Relaxed structures: P63/mmc MnBi(10-11) on P63/mmc Os(10-10)

2 cells of MnBi(10-11) on 5 of Os(10-10), with [1-210] along [0001]; the film is strained by +0.8% and −3.2% in the plane and +1.3% along its normal. The learned potential PET-MAD placed the film on the substrate, for up to three pairs of terminations. DFT then relaxed up to 6 Å on each side of the interface, with the rest of the substrate held and the rest of the film rigid, and the same atoms of each slab alone.

The interface (16 Bi, 16 Mn and 50 Os atoms), relaxed in r2SCAN+rVV10:
82
Lattice="0 4.3148 0 -13.6423 0 0 0 0 36" pbc="T T F"
Os -13.638 3.238 6.5
Os -10.91 3.238 6.5
Os -8.181 3.238 6.5
Os -5.453 3.238 6.5
Os -2.724 3.238 6.5
Os -12.275 1.079 7.163
Os -9.547 1.079 7.163
Os -6.818 1.079 7.163
Os -4.09 1.079 7.163
Os -1.361 1.079 7.163
Os -12.277 3.235 8.722
Os -9.548 3.235 8.722
Os -6.82 3.235 8.722
Os -4.091 3.235 8.722
Os -1.363 3.235 8.722
Os -10.913 1.079 9.508
Os -8.185 1.079 9.508
Os -5.456 1.079 9.508
Os -2.728 1.079 9.508
Os 0.001 1.079 9.508
Os -10.914 3.236 11.111
Os -8.185 3.236 11.111
Os -5.457 3.236 11.111
Os -2.728 3.236 11.111
Os 0 3.236 11.111
Os -12.283 1.083 11.891
Os -9.551 1.084 11.884
Os -6.823 1.08 11.88
Os -4.096 1.079 11.891
Os -1.367 1.078 11.899
Os -12.288 3.243 13.475
Os -6.834 3.238 13.453
Os -4.109 3.236 13.472
Os -1.372 3.236 13.495
Os -9.544 3.25 13.457
Os -10.915 1.087 14.246
Os -8.196 1.092 14.265
Os -5.469 1.085 14.258
Os -2.745 1.081 14.283
Os -0.012 1.081 14.29
Os -10.922 3.258 15.749
Os -5.481 3.247 15.762
Os -2.753 3.234 15.809
Os -0.011 3.233 15.829
Os -8.193 3.25 15.762
Os -12.276 1.089 16.591
Os -9.571 1.122 16.641
Os -4.123 1.077 16.624
Os -1.372 1.063 16.606
Os -6.853 1.066 16.671
Mn -4.723 3.243 18.116
Mn -11.575 3.276 18.122
Mn -1.727 3.16 18.151
Mn -8.471 3.606 18.196
Bi -13.532 0.841 19.098
Bi -6.792 1.75 19.418
Bi -3.376 0.996 19.462
Bi -10.064 1.373 19.558
Mn -12.592 2.717 20.936
Mn -5.79 4.146 21.067
Bi -1.376 2.361 22.407
Bi -8.226 0.153 22.482
Mn -3.247 0.152 22.606
Mn -10.093 2.371 22.641
Bi -11.956 0.294 22.921
Bi -5.098 2.224 22.966
Mn -0.824 0.172 24.256
Mn -7.645 2.329 24.256
Bi -3.315 0.172 25.587
Bi -10.136 2.329 25.587
Mn -11.998 0.172 25.854
Mn -5.177 2.329 25.854
Bi -7.04 0.172 26.12
Bi -0.218 2.329 26.12
Mn -9.53 0.172 27.451
Mn -2.709 2.329 27.451
Bi -12.021 0.172 28.783
Bi -5.2 2.329 28.783
Mn -7.062 0.172 29.049
Mn -0.241 2.329 29.049
Bi -2.104 0.172 29.315
Bi -8.925 2.329 29.315

The strained slab of P63/mmc MnBi(10-11) alone (16 Bi and 16 Mn atoms), relaxed in r2SCAN+rVV10:
32
Lattice="0 4.3148 0 -13.6423 0 0 0 0 25.6" pbc="T T F"
Mn -11.035 0.208 7.374
Mn -4.214 2.365 7.374
Bi -13.568 0.208 8.342
Bi -6.747 2.365 8.342
Mn -8.468 0.208 8.866
Bi -3.506 0.208 8.938
Bi -10.327 2.365 8.938
Mn -1.647 2.365 8.866
Mn -6.047 0.207 10.257
Mn -12.869 2.365 10.257
Bi -8.524 0.206 11.714
Bi -1.703 2.364 11.714
Mn -3.583 0.207 11.85
Mn -10.404 2.364 11.85
Bi -12.252 0.207 12.151
Bi -5.431 2.364 12.151
Mn -1.125 0.206 13.466
Mn -7.946 2.363 13.466
Bi -3.615 0.206 14.797
Bi -10.437 2.363 14.797
Mn -12.299 0.206 15.063
Mn -5.478 2.363 15.063
Bi -7.34 0.206 15.33
Bi -0.519 2.363 15.33
Mn -9.831 0.206 16.661
Mn -3.01 2.363 16.661
Bi -12.322 0.206 17.993
Bi -5.501 2.363 17.993
Mn -7.363 0.206 18.259
Mn -0.542 2.363 18.259
Bi -2.404 0.206 18.525
Bi -9.225 2.363 18.525

The interface (16 Bi, 16 Mn and 50 Os atoms), relaxed in r2SCAN+rVV10:
82
Lattice="0 4.3148 0 -13.6423 0 0 0 0 38.4" pbc="T T F"
Os -13.638 3.238 7.419
Os -10.91 3.238 7.419
Os -8.181 3.238 7.419
Os -5.453 3.238 7.419
Os -2.724 3.238 7.419
Os -12.275 1.079 8.081
Os -9.547 1.079 8.081
Os -6.818 1.079 8.081
Os -4.09 1.079 8.081
Os -1.361 1.079 8.081
Os -12.277 3.235 9.64
Os -9.548 3.235 9.64
Os -6.82 3.235 9.64
Os -4.091 3.235 9.64
Os -1.363 3.235 9.64
Os -10.913 1.079 10.426
Os -8.185 1.079 10.426
Os -5.456 1.079 10.426
Os -2.728 1.079 10.426
Os 0.001 1.079 10.426
Os -10.914 3.236 12.029
Os -8.185 3.236 12.029
Os -5.457 3.236 12.029
Os -2.728 3.236 12.029
Os 0 3.236 12.029
Os -12.278 1.089 12.804
Os -9.55 1.087 12.808
Os -6.819 1.085 12.802
Os -4.088 1.089 12.808
Os -1.365 1.091 12.813
Os -6.822 3.243 14.381
Os -12.279 3.253 14.38
Os -9.55 3.262 14.407
Os -4.082 3.263 14.407
Os -1.367 3.264 14.413
Os -13.638 1.105 15.173
Os -10.915 1.106 15.175
Os -8.19 1.107 15.177
Os -5.448 1.106 15.154
Os -2.729 1.105 15.192
Os -13.611 3.274 16.71
Os -10.914 3.276 16.717
Os -8.18 3.282 16.722
Os -5.468 3.274 16.705
Os -2.734 3.277 16.718
Os -6.823 1.076 17.411
Os -12.264 1.099 17.474
Os -9.535 1.146 17.493
Os -4.097 1.139 17.542
Os -1.378 1.147 17.521
Mn -9.762 3.402 19.109
Bi -0.715 3.422 19.378
Bi -4.782 3.398 19.463
Mn -2.749 1.29 19.782
Bi -7.859 1.416 19.855
Bi -11.399 1.283 20.074
Mn -0.282 1.473 21.453
Mn -7.151 3.625 21.469
Bi -2.834 1.514 22.625
Bi -9.656 3.683 22.714
Mn -4.646 3.683 22.931
Mn -11.495 1.529 22.967
Bi -6.491 1.512 23.261
Bi -13.342 3.67 23.262
Mn -9.069 1.52 24.533
Mn -2.248 3.678 24.533
Bi -11.559 1.52 25.864
Bi -4.738 3.678 25.864
Mn -6.601 1.52 26.131
Mn -13.422 3.678 26.131
Bi -1.642 1.52 26.397
Bi -8.463 3.678 26.397
Mn -4.133 1.52 27.728
Mn -10.954 3.678 27.728
Bi -6.624 1.52 29.06
Bi -13.445 3.678 29.06
Mn -1.665 1.52 29.326
Mn -8.486 3.678 29.326
Bi -10.348 1.52 29.592
Bi -3.527 3.678 29.592
Mn -12.839 1.52 30.924
Mn -6.018 3.678 30.924

The strained slab of P63/mmc MnBi(10-11) alone (16 Bi and 16 Mn atoms), relaxed in r2SCAN+rVV10:
32
Lattice="0 4.3148 0 -13.6423 0 0 0 0 25.6" pbc="T T F"
Bi -7.79 1.807 7.13
Bi -0.968 3.964 7.13
Mn -2.809 1.806 7.515
Mn -9.63 3.964 7.515
Bi -11.381 1.806 7.601
Bi -4.56 3.964 7.601
Mn -0.259 1.807 8.904
Mn -7.08 3.964 8.904
Bi -2.748 1.807 10.347
Bi -9.569 3.965 10.347
Mn -11.436 1.807 10.497
Mn -4.615 3.965 10.497
Bi -6.485 1.807 10.791
Bi -13.306 3.965 10.791
Mn -8.983 1.808 12.134
Mn -2.162 3.965 12.134
Bi -11.474 1.808 13.466
Bi -4.653 3.965 13.466
Mn -6.515 1.808 13.732
Mn -13.336 3.965 13.732
Bi -1.557 1.808 13.998
Bi -8.378 3.965 13.998
Mn -4.047 1.808 15.33
Mn -10.868 3.965 15.33
Bi -6.538 1.808 16.661
Bi -13.359 3.965 16.661
Mn -1.579 1.808 16.927
Mn -8.4 3.965 16.927
Bi -10.263 1.808 17.194
Bi -3.442 3.965 17.194
Mn -12.754 1.808 18.525
Mn -5.933 3.965 18.525
